Relaxed structures: Im-3 IrAs3(110) on F-43m TiPtSn(110)

1 cell of IrAs3(110) on 2 of TiPtSn(110), with [1-11] along [1-1-2]; the film is strained by +2.9% and +2.9% in the plane and −1.7% along its normal. The learned potential PET-MAD placed the film on the substrate, for up to three pairs of terminations. DFT then relaxed up to 6 Å on each side of the interface, with the rest of the substrate held and the rest of the film rigid, and the same atoms of each slab alone.

The interface (48 As, 16 Ir, 22 Pt, 22 Sn and 22 Ti atoms), relaxed in r2SCAN+rVV10:
130
Lattice="4.3688 6.1785 0 -4.3688 6.1785 0 0 0 60.48" pbc="T T F"
Sn 0.004 2.91 7.012
Sn 0.004 9.088 7.012
Pt -2.181 4.555 7.37
Pt 2.188 4.555 7.37
Ti 0.003 6.031 7.368
Ti 0.003 12.209 7.368
Pt -0.001 1.533 9.408
Sn -2.184 6.202 9.443
Sn 2.184 6.202 9.443
Pt -0.001 7.712 9.408
Ti -2.183 9.257 9.366
Ti 2.186 9.257 9.366
Sn 0 3.086 11.579
Pt -2.186 4.632 11.586
Pt 2.183 4.632 11.586
Ti -4.368 6.177 11.6
Ti 0.001 6.177 11.6
Sn 0 9.265 11.579
Pt 0 1.545 13.76
Ti -2.184 3.089 13.76
Ti 2.184 3.089 13.76
Sn -2.184 6.178 13.76
Sn 2.184 6.178 13.76
Pt 0 7.723 13.76
Ti 0 0 15.945
Sn 0 3.089 15.945
Pt -2.184 4.634 15.945
Pt 2.184 4.634 15.945
Ti 0 6.178 15.945
Sn 0 9.268 15.945
Pt 0 1.545 18.129
Ti -2.184 3.089 18.129
Ti 2.184 3.089 18.129
Sn -2.184 6.178 18.129
Sn 2.184 6.178 18.129
Pt 0 7.723 18.129
Ti 0 0 20.313
Sn 0 3.089 20.313
Pt -2.184 4.634 20.313
Pt 2.184 4.634 20.313
Ti 0 6.178 20.313
Sn 0 9.268 20.313
Pt 0 1.545 22.498
Ti -2.184 3.089 22.498
Ti 2.184 3.089 22.498
Sn -2.184 6.178 22.498
Sn 2.184 6.178 22.498
Pt 0 7.723 22.498
Ti -0.005 0.012 24.689
Sn 0.001 3.088 24.695
Pt -2.183 4.631 24.659
Pt 2.182 4.638 24.673
Ti 0.004 6.188 24.676
Sn -0.002 9.289 24.654
Sn -2.181 6.216 26.796
Sn 2.168 6.199 26.838
Pt 0.002 7.765 26.835
Pt -0.009 1.545 26.903
Ti -2.149 9.262 26.858
Ti 2.134 9.269 26.863
Sn -0.029 3.287 28.907
Pt -2.288 4.687 28.906
Pt 2.24 4.689 28.965
Ti -0.008 0.039 29.14
Ti -0.051 6.288 29.106
Sn 0.019 9.231 29.171
Ir -2.285 8.287 30.301
As 1.656 6.09 30.909
As -1.817 6.016 30.951
As -0.156 1.972 31.371
As 1.171 9.145 32.236
As -1.347 9.146 32.342
Ir 2.09 5.154 33.15
As -0.111 0.204 33.188
As -0.129 3.988 33.185
Ir -2.342 5.13 33.185
As 1.132 7.286 34.041
As -1.385 7.233 34.08
As -0.129 2.146 34.929
As 2.908 4.222 35.277
As 1.181 10.39 35.277
Ir -2.315 8.231 36.118
Ir 2.056 8.231 36.12
As -3.184 6.057 36.964
As 2.914 6.052 36.959
As -0.131 8.178 37.308
As -1.388 2.996 38.183
As 1.125 3.015 38.175
As -0.124 6.374 39.037
Ir -2.311 5.142 39.07
Ir 2.058 5.142 39.071
As -0.129 10.09 39.104
As -3.234 7.282 39.962
As 2.988 7.266 39.97
As -0.126 8.288 40.834
As -1.441 4.224 41.177
As 1.197 4.23 41.182
Ir -2.313 8.231 42.024
Ir 2.054 8.231 42.023
As -1.455 6.052 42.863
As 1.185 6.057 42.869
As -0.131 2 43.212
As -1.388 9.175 44.087
As 1.126 9.193 44.08
As -0.124 0.196 44.941
As -0.129 3.912 45.008
Ir -2.311 5.142 44.975
Ir 2.058 5.142 44.974
As -1.38 7.266 45.874
As 1.135 7.282 45.867
As -0.126 2.11 46.739
As 2.928 4.224 47.081
As 1.197 10.408 47.086
Ir -2.315 8.231 47.927
Ir 2.056 8.231 47.928
As 2.925 6.041 48.775
As -3.183 6.06 48.789
As -0.13 8.159 49.131
As -1.401 3.076 49.945
As 1.111 3.054 49.919
As -0.095 6.343 50.844
Ir 2.044 5.077 50.901
Ir -2.292 5.168 50.908
As -0.112 10.033 50.963
As 3.024 7.263 51.625
As -3.237 7.484 51.722
As -0.06 8.164 52.675
As 1.098 3.825 52.946
As -1.327 4.216 52.991
Ir 2.138 8.291 53.487

The strained slab of Im-3 IrAs3(110) alone (48 As and 16 Ir atoms), relaxed in r2SCAN+rVV10:
64
Lattice="4.3688 6.1785 0 -4.3688 6.1785 0 0 0 36" pbc="T T F"
Ir -2.256 8.226 6.476
As -1.4 6.108 6.968
As 1.144 6.534 7.095
As -0.055 2.208 7.328
As 1.113 9.006 8.278
As -1.374 9.253 8.326
As -0.122 0.31 9.025
Ir -2.307 5.17 9.095
Ir 2.042 5.27 9.102
As -0.107 3.99 9.171
As -1.436 7.266 10.05
As 1.094 7.288 10.1
As -0.133 2.163 10.898
As 2.922 4.275 11.233
As 1.18 10.45 11.228
Ir -2.32 8.27 12.099
Ir 2.05 8.271 12.101
As -3.189 6.096 12.945
As 2.909 6.092 12.94
As -0.137 8.218 13.289
As -1.394 3.036 14.164
As 1.12 3.054 14.156
As -0.129 6.414 15.018
Ir -2.316 5.182 15.05
Ir 2.053 5.181 15.052
As -0.135 10.13 15.084
As -3.239 7.322 15.943
As 2.983 7.306 15.951
As -0.131 8.328 16.815
As -1.446 4.263 17.157
As 1.192 4.269 17.162
Ir -2.318 8.271 18.005
Ir 2.049 8.27 18.004
As -1.46 6.092 18.844
As 1.18 6.096 18.849
As -0.137 2.04 19.193
As -1.394 9.215 20.068
As 1.12 9.233 20.06
As -0.129 0.235 20.922
As -0.135 3.951 20.989
Ir -2.316 5.181 20.956
Ir 2.053 5.182 20.955
As 1.13 7.322 21.847
As -1.386 7.306 21.855
As -0.131 2.149 22.72
As 2.922 4.263 23.062
As 1.192 10.448 23.067
Ir -2.32 8.27 23.908
Ir 2.05 8.271 23.909
As -3.188 6.1 24.769
As 2.919 6.081 24.755
As -0.135 8.199 25.112
As -1.407 3.115 25.926
As 1.106 3.094 25.9
As -0.1 6.383 26.825
Ir 2.039 5.116 26.882
Ir -2.297 5.207 26.889
As -0.117 10.072 26.944
As 3.019 7.303 27.606
As -3.242 7.524 27.703
As -0.066 8.204 28.655
As 1.093 3.865 28.926
As -1.332 4.255 28.972
Ir 2.133 8.33 29.468

The interface (48 As, 16 Ir, 22 Pt, 22 Sn and 22 Ti atoms), relaxed in r2SCAN+rVV10:
130
Lattice="4.3688 6.1785 0 -4.3688 6.1785 0 0 0 60.48" pbc="T T F"
Sn 0.004 2.91 7.036
Sn 0.004 9.088 7.036
Pt -2.181 4.555 7.395
Pt 2.188 4.555 7.395
Ti 0.003 6.031 7.393
Ti 0.003 12.209 7.393
Pt -0.001 1.533 9.433
Pt -0.001 7.712 9.433
Ti -2.183 9.257 9.391
Ti 2.186 9.257 9.391
Sn -2.184 6.202 9.467
Sn 2.184 6.202 9.467
Sn 0 3.086 11.604
Pt -2.186 4.632 11.61
Pt 2.183 4.632 11.61
Ti -4.368 6.177 11.625
Ti 0.001 6.177 11.625
Sn 0 9.265 11.604
Pt 0 1.545 13.785
Ti -2.184 3.089 13.785
Ti 2.184 3.089 13.785
Sn -2.184 6.178 13.785
Sn 2.184 6.178 13.785
Pt 0 7.723 13.785
Ti 0 0 15.969
Sn 0 3.089 15.969
Pt -2.184 4.634 15.969
Pt 2.184 4.634 15.969
Ti 0 6.178 15.969
Sn 0 9.268 15.969
Pt 0 1.545 18.154
Ti -2.184 3.089 18.154
Ti 2.184 3.089 18.154
Sn -2.184 6.178 18.154
Sn 2.184 6.178 18.154
Pt 0 7.723 18.154
Ti 0 0 20.338
Sn 0 3.089 20.338
Pt -2.184 4.634 20.338
Pt 2.184 4.634 20.338
Ti 0 6.178 20.338
Sn 0 9.268 20.338
Pt 0 1.545 22.522
Ti -2.184 3.089 22.522
Ti 2.184 3.089 22.522
Sn -2.184 6.178 22.522
Sn 2.184 6.178 22.522
Pt 0 7.723 22.522
Sn -0.012 3.108 24.691
Pt 2.181 4.629 24.677
Pt -2.182 4.652 24.72
Ti -4.359 6.19 24.701
Ti -0.009 6.192 24.707
Sn 0.011 9.292 24.688
Sn 2.214 6.236 26.789
Pt 0 1.586 26.869
Ti -2.177 3.112 26.938
Ti 2.173 3.088 26.86
Sn -2.228 6.222 26.893
Pt -0.003 7.738 26.85
Pt 2.17 4.671 28.89
Pt -2.161 4.703 29.023
Ti 0.038 6.15 28.972
Sn -0.011 9.325 29.015
Sn 0.077 3.058 29.113
Ti 4.205 6.156 29.311
Ir 2.266 8.289 30.265
As 1.737 6.065 31.002
As -1.168 6.174 31.103
As 0.148 8.655 31.639
As 0.111 11.17 31.86
As 1.439 2.992 32.201
As -1.114 2.989 32.288
Ir -2.053 5.186 33.115
Ir 2.295 5.148 33.163
As -2.953 7.371 33.943
As 3.173 7.316 33.969
As 0.126 5.21 34.311
As -1.142 10.382 35.189
As 1.379 10.386 35.164
As 0.123 7.022 36.036
As 0.118 3.306 36.103
Ir -2.064 8.254 36.069
Ir 2.305 8.254 36.071
As -2.987 6.114 36.962
As 3.235 6.13 36.97
As 0.121 5.108 37.834
As -1.194 9.172 38.176
As 1.444 9.166 38.181
Ir -2.066 5.165 39.023
Ir 2.301 5.165 39.022
As -1.208 7.344 39.863
As 1.432 7.339 39.868
As 0.116 11.396 40.212
As -1.141 4.221 41.087
As 1.373 4.203 41.079
As 0.123 0.843 41.941
Ir -2.064 8.254 41.975
Ir 2.305 8.254 41.973
As 0.118 9.484 42.008
As -1.133 6.129 42.874
As 1.382 6.114 42.866
As 0.121 11.286 43.738
As -1.194 2.994 44.08
As 1.444 2.988 44.085
Ir -2.067 5.165 44.927
Ir 2.303 5.165 44.928
As -2.937 7.339 45.772
As 3.161 7.344 45.767
As 0.116 5.218 46.116
As -1.141 10.399 46.991
As 1.373 10.381 46.983
As 0.123 7.022 47.845
As 0.118 3.306 47.912
Ir -2.064 8.254 47.878
Ir 2.305 8.254 47.879
As -2.98 6.11 48.75
As 3.239 6.133 48.743
As 0.126 5.125 49.624
As 1.419 9.123 50.019
As -1.175 9.18 49.98
Ir -2.06 5.13 50.816
Ir 2.316 5.214 50.794
As -1.144 7.272 51.654
As 1.428 7.366 51.79
As 0.122 11.794 51.837
As -1.065 3.831 52.717
As 1.278 4.114 52.686
As -0.045 1.276 53.35
Ir -2.239 8.296 53.475

The strained slab of Im-3 IrAs3(110) alone (48 As and 16 Ir atoms), relaxed in r2SCAN+rVV10:
64
Lattice="4.3688 6.1785 0 -4.3688 6.1785 0 0 0 38.4" pbc="T T F"
Ir 2.275 8.237 7.665
As 0.109 8.998 7.872
As 1.486 6.16 8.304
As -0.912 6.548 8.479
As 1.439 3.066 9.342
As -1.119 3.134 9.487
As 0.173 10.809 9.496
Ir -2.041 5.316 10.328
Ir 2.347 5.186 10.373
As -2.942 7.5 11.14
As 3.179 7.435 11.164
As 0.151 5.32 11.527
As -2.978 4.32 12.429
As -1.129 10.487 12.466
As 0.128 3.414 13.329
As 0.133 7.13 13.262
Ir -2.054 8.363 13.295
Ir 2.315 8.363 13.296
As -2.977 6.222 14.188
As 3.245 6.238 14.195
As 0.131 5.216 15.06
As -1.184 9.281 15.402
As 1.454 9.275 15.407
Ir -2.056 5.274 16.249
Ir 2.311 5.274 16.248
As 1.442 7.448 17.094
As -1.198 7.452 17.088
As 0.126 11.505 17.437
As -1.131 4.33 18.313
As 1.382 4.312 18.305
As 0.133 0.952 19.166
Ir -2.054 8.363 19.201
Ir 2.315 8.363 19.199
As 0.128 9.593 19.233
As -1.124 6.238 20.099
As 1.392 6.222 20.092
As 0.131 11.395 20.964
As -1.184 3.103 21.306
As 1.454 3.096 21.311
Ir -2.058 5.274 22.152
Ir 2.313 5.274 22.153
As -2.927 7.448 22.998
As 3.171 7.452 22.992
As 0.126 5.326 23.341
As -2.986 4.312 24.209
As -1.131 10.508 24.217
As 0.128 3.414 25.137
As 0.133 7.13 25.071
Ir -2.054 8.363 25.103
Ir 2.315 8.363 25.105
As -2.97 6.219 25.975
As 3.249 6.242 25.968
As 0.136 5.234 26.85
As 1.429 9.231 27.244
As -1.165 9.288 27.206
Ir -2.05 5.238 28.042
Ir 2.326 5.323 28.019
As -1.134 7.381 28.88
As 1.438 7.475 29.016
As 0.132 11.903 29.062
As -1.055 3.94 29.943
As 1.287 4.223 29.912
As -0.035 1.385 30.576
Ir -2.229 8.405 30.7
